Relaxed crystal structures

Pb (P63/mmc), relaxed in PBE:
{"group": "P6_3/mmc", "cell": {"a": 3.548, "c": 5.836}, "sites": [["Pb", "2c", "1/3", "2/3", 0.25]]}

KRhPb4 (P4/nbm), relaxed in PBE:
{"group": "P4/nbm", "origin": 1, "cell": {"a": 6.934, "c": 8.132}, "sites": [["Rh", "2a", 0, 0, 0], ["K", "2b", 0, 0, 0.5], ["Pb", "8m", 0.166, 0.666, 0.1645]]}

CsRh2Pb6 (P4/mbm), relaxed in PBE:
{"group": "P4/mbm", "cell": {"a": 6.661, "c": 12.749}, "sites": [["Cs", "2b", 0, 0, 0.5], ["Rh", "4e", 0, 0, 0.1146], ["Pb", "4g", 0.3362, 0.8362, 0], ["Pb", "8k", 0.1912, 0.6912, 0.2439]]}

CsRhPb4 (I4/mcm), relaxed in PBE:
{"group": "I4/mcm", "cell": {"a": 6.917, "c": 17.911}, "sites": [["Rh", "4a", 0, 0, 0.25], ["Cs", "4c", 0, 0, 0], ["Pb", "16l", 0.1678, 0.6678, 0.1746]]}

CsRh2TlPb5 (Cmmm), relaxed in PBE:
{"group": "Cmmm", "cell": {"a": 9.358, "b": 9.431, "c": 12.763}, "sites": [["Cs", "4f", 0.25, 0.25, 0.5], ["Rh", "8m", 0.25, 0.25, 0.1156], ["Tl", "4g", 0.3316, 0, 0], ["Pb", "4i", 0, 0.1663, 0], ["Pb", "8o", 0.192, 0, 0.2421], ["Pb", "8n", 0, 0.3104, 0.2441]]}

CsIrPb4 (P4/nbm), relaxed in PBE:
{"group": "P4/nbm", "origin": 1, "cell": {"a": 6.949, "c": 8.872}, "sites": [["Ir", "2a", 0, 0, 0], ["Cs", "2b", 0, 0, 0.5], ["Pb", "8m", 0.165, 0.665, 0.1511]]}
